Relaxed point defects in Co2Ni5 (C2/c)

Each is one defect in a periodic cell, named by the atoms that it adds and removes. Nearby atoms may have rearranged, and its site needn't be the most stable one. Unless it was free, the lattice is the bulk crystal's, which may come from another functional.

One Co vacancy (Co23Ni60, net moment 87.2 μB), relaxed in r2SCAN:
83
Lattice="5.0964 -6.4442 6.3313 10.1929 0 12.6625 -0.7049 0 12.6439" pbc="T T T"
Co 0.555 -0.689 3.824
Ni 2.871 -1.441 4.285
Co 4.374 -2.857 5.662
Ni 1.205 -1.449 6.104
Ni 3.539 -0.704 6.548
Ni 2.71 -2.869 7.452
Ni 5.024 -3.625 7.899
Ni 1.874 -0.707 8.362
Co 4.191 -1.468 8.81
Ni 6.469 -5.01 9.253
Ni 6.479 -0.697 9.273
Ni 3.371 -3.597 9.709
Co 5.654 -2.843 10.164
Co 0.206 -0.689 10.171
Ni 7.969 -3.593 10.621
Ni 2.517 -1.439 10.619
Ni 4.832 -4.99 11.073
Ni 4.836 -0.696 11.07
Ni 7.139 -5.739 11.526
Ni 7.153 -1.436 11.533
Co 9.46 -4.993 11.985
Co 4.01 -2.841 11.976
Co 9.475 -0.677 12.005
Ni 6.299 -3.592 12.431
Ni 0.845 -1.425 12.429
Ni 8.639 -2.844 12.882
Ni 3.176 -0.694 12.87
Co 5.479 -5.751 13.331
Co 5.474 -1.453 13.326
Ni 7.795 -4.999 13.784
Ni 2.341 -2.849 13.775
Ni 7.801 -0.706 13.789
Ni 4.656 -3.6 14.232
Ni 10.107 -1.428 14.236
Ni 10.097 -5.75 14.252
Ni 6.964 -2.857 14.692
Ni 1.497 -0.681 14.653
Co 9.289 -3.591 15.142
Co 3.828 -1.453 15.134
Ni 6.12 -4.999 15.604
Ni 11.57 -2.842 15.597
Ni 6.117 -0.705 15.592
Ni 3.016 -3.597 16.039
Ni 8.462 -1.441 16.04
Ni 8.456 -5.742 16.053
Co 10.748 -4.986 16.501
Co 5.298 -2.848 16.493
Ni 7.62 -3.587 16.947
Ni 13.076 -5.737 16.962
Ni 4.484 -5.009 17.42
Ni 9.931 -2.841 17.406
Ni 4.475 -0.696 17.392
Ni 6.766 -5.736 17.873
Ni 12.245 -3.592 17.863
Ni 6.787 -1.445 17.857
Co 9.1 -4.988 18.312
Co 9.111 -0.691 18.306
Ni 11.398 -5.741 18.765
Ni 5.956 -3.598 18.755
Ni 13.765 -5.023 19.224
Ni 8.285 -2.85 19.208
Co 10.575 -3.603 19.659
Co 5.123 -1.456 19.651
Ni 7.408 -5.005 20.114
Ni 7.446 -0.706 20.113
Ni 9.745 -5.75 20.561
Ni 9.755 -1.452 20.568
Ni 12.063 -5.007 21.02
Ni 6.606 -2.863 21.009
Co 14.399 -5.745 21.466
Co 8.929 -3.604 21.467
Ni 11.223 -2.853 21.922
Ni 8.093 -5.743 22.353
Ni 8.114 -1.443 22.376
Co 10.393 -4.992 22.822
Ni 12.719 -5.736 23.27
Ni 9.577 -2.843 23.723
Ni 11.883 -3.584 24.183
Ni 11.041 -5.742 25.088
Ni 13.38 -4.999 25.538
Co 10.22 -3.598 25.981
Ni 11.708 -4.999 27.345
Co 14.032 -5.747 27.805

One Ni vacancy (Co24Ni59, net moment 88.3 μB), relaxed in r2SCAN:
83
Lattice="5.0964 -6.4442 6.3313 10.1929 0 12.6625 -0.7049 0 12.6439" pbc="T T T"
Co 0.58 -0.668 3.864
Ni 2.864 -1.435 4.294
Co 4.358 -2.838 5.655
Ni 1.214 -1.434 6.095
Ni 3.515 -0.674 6.526
Ni 2.701 -2.847 7.45
Ni 5.016 -3.605 7.919
Ni 1.869 -0.702 8.348
Co 4.184 -1.454 8.813
Ni 6.495 -5.006 9.304
Ni 6.474 -0.704 9.271
Ni 3.369 -3.593 9.714
Co 5.661 -2.851 10.176
Co 0.208 -0.692 10.155
Ni 7.967 -3.591 10.631
Ni 2.523 -1.441 10.613
Ni 4.845 -4.995 11.083
Ni 4.833 -0.697 11.068
Ni 7.145 -1.443 11.531
Co 9.42 -4.994 11.981
Co 4.019 -2.85 11.977
Co 9.464 -0.691 11.99
Ni 6.321 -3.617 12.419
Ni 0.85 -1.448 12.426
Ni 8.635 -2.85 12.885
Ni 3.191 -0.705 12.873
Co 5.502 -5.755 13.298
Co 5.482 -1.465 13.327
Ni 7.792 -5.006 13.756
Ni 2.345 -2.861 13.773
Ni 7.803 -0.699 13.792
Ni 10.091 -5.752 14.241
Ni 4.663 -3.604 14.225
Ni 10.112 -1.451 14.255
Ni 6.971 -2.856 14.689
Ni 1.516 -0.703 14.69
Co 9.283 -3.608 15.148
Co 3.828 -1.458 15.14
Ni 6.127 -4.998 15.587
Ni 11.574 -2.853 15.602
Ni 6.122 -0.702 15.595
Ni 8.456 -5.745 16.044
Ni 3.015 -3.6 16.029
Ni 8.471 -1.441 16.05
Co 10.75 -4.99 16.501
Co 5.302 -2.843 16.486
Ni 7.622 -3.587 16.948
Ni 13.07 -5.737 16.955
Ni 4.48 -4.992 17.394
Ni 9.932 -2.841 17.406
Ni 4.463 -0.693 17.391
Ni 6.785 -1.439 17.849
Ni 6.789 -5.737 17.856
Ni 12.24 -3.586 17.861
Co 9.108 -4.99 18.308
Co 9.121 -0.689 18.31
Ni 11.391 -5.746 18.773
Ni 5.945 -3.593 18.754
Ni 13.735 -4.994 19.217
Ni 8.28 -2.85 19.206
Co 5.111 -1.451 19.645
Co 5.126 -5.749 19.66
Co 10.574 -3.598 19.66
Ni 7.443 -5.004 20.116
Ni 7.437 -0.707 20.101
Ni 9.748 -5.753 20.57
Ni 9.754 -1.455 20.56
Ni 12.063 -5.002 21.026
Ni 6.613 -2.859 21.018
Co 14.394 -5.748 21.493
Co 8.927 -3.603 21.474
Ni 11.222 -2.851 21.927
Ni 8.081 -5.744 22.382
Ni 8.112 -1.439 22.363
Co 10.386 -4.992 22.818
Ni 12.717 -5.736 23.28
Ni 9.573 -2.843 23.725
Ni 11.886 -3.589 24.18
Ni 11.027 -5.741 25.081
Ni 13.379 -5 25.532
Co 10.213 -3.608 25.979
Ni 11.706 -5.009 27.343
Co 14.041 -5.752 27.783
